Relaxed surfaces of Hf3Os2Au2 (I4/mmm)

Miller indices refer to the conventional cell with roughly a = 3.3 Å, c = 23.1 Å. A slab's termination, or an adsorbate's site, needn't be the most stable one. Unless it was free, the lattice is the bulk crystal's, which may come from another functional.

A (001) slab (2 Au, 3 Hf and 2 Os atoms), relaxed in r2SCAN:
7
Lattice="3.3279 0 0 0 3.3279 0 0 0 24.5094" pbc="T T F"
Au 0 0 7.323
Hf 1.664 1.664 9.008
Os 0 0 10.634
Hf 1.664 1.664 12.255
Os 0 0 13.876
Hf 1.664 1.664 15.502
Au 0 0 17.186

A (001) slab with H added as an adsorbate (8 Au, 1 H, 12 Hf and 8 Os atoms), relaxed in r2SCAN with the first 16 atoms held:
29
Lattice="6.6557 0 0 0 6.6557 0 0 0 24.5094" pbc="T T F"
Au 0 0 6.073
Au 3.328 0 6.073
Au 0 3.328 6.073
Au 3.328 3.328 6.073
Hf 1.664 1.664 7.758
Hf 4.992 1.664 7.758
Hf 1.664 4.992 7.758
Hf 4.992 4.992 7.758
Os 0 0 9.384
Os 3.328 0 9.384
Os 0 3.328 9.384
Os 3.328 3.328 9.384
Hf 1.664 1.664 11.005
Hf 4.992 1.664 11.005
Hf 1.664 4.992 11.005
Hf 4.992 4.992 11.005
Os 0.012 0 12.642
Os 3.316 0 12.642
Os 0.013 3.328 12.615
Os 3.314 3.328 12.615
Hf 4.992 1.701 14.209
Hf 4.992 4.955 14.209
Hf 1.664 1.666 14.295
Hf 1.664 4.99 14.295
Au 3.559 0 15.937
Au 6.425 0 15.937
Au 3.352 3.328 15.949
Au 6.631 3.328 15.949
H 1.664 0 16.008

A (001) slab with H added as an adsorbate (8 Au, 1 H, 12 Hf and 8 Os atoms), relaxed in r2SCAN with the first 16 atoms held:
29
Lattice="6.6557 0 0 0 6.6557 0 0 0 24.5094" pbc="T T F"
Au 0 0 6.073
Au 3.328 0 6.073
Au 0 3.328 6.073
Au 3.328 3.328 6.073
Hf 1.664 1.664 7.758
Hf 4.992 1.664 7.758
Hf 1.664 4.992 7.758
Hf 4.992 4.992 7.758
Os 0 0 9.384
Os 3.328 0 9.384
Os 0 3.328 9.384
Os 3.328 3.328 9.384
Hf 1.664 1.664 11.005
Hf 4.992 1.664 11.005
Hf 1.664 4.992 11.005
Hf 4.992 4.992 11.005
Os 0.002 0.002 12.603
Os 3.319 0.008 12.629
Os 0.008 3.319 12.629
Os 3.323 3.323 12.653
Hf 5.017 1.633 14.217
Hf 1.633 5.017 14.217
Hf 5.011 5.011 14.248
Hf 1.64 1.64 14.322
Au 3.36 3.36 15.834
Au 6.511 3.352 15.921
Au 3.352 6.511 15.921
Au 6.601 6.601 15.975
H 2.125 2.125 16.36

A (001) slab with H added as an adsorbate (8 Au, 1 H, 12 Hf and 8 Os atoms), relaxed in r2SCAN with the first 16 atoms held:
29
Lattice="6.6557 0 0 0 6.6557 0 0 0 24.5094" pbc="T T F"
Au 0 0 6.073
Au 3.328 0 6.073
Au 0 3.328 6.073
Au 3.328 3.328 6.073
Hf 1.664 1.664 7.758
Hf 4.992 1.664 7.758
Hf 1.664 4.992 7.758
Hf 4.992 4.992 7.758
Os 0 0 9.384
Os 3.328 0 9.384
Os 0 3.328 9.384
Os 3.328 3.328 9.384
Hf 1.664 1.664 11.005
Hf 4.992 1.664 11.005
Hf 1.664 4.992 11.005
Hf 4.992 4.992 11.005
Os 3.328 0.001 12.621
Os 0 3.328 12.621
Os 3.328 3.328 12.603
Os 0 0 12.703
Hf 1.706 1.708 14.248
Hf 4.949 1.708 14.249
Hf 1.704 4.952 14.247
Hf 4.95 4.953 14.247
Au 0 0.009 15.748
Au 0 3.338 15.93
Au 3.327 6.655 15.93
Au 3.327 3.333 16.009
H 0.003 0.047 17.356
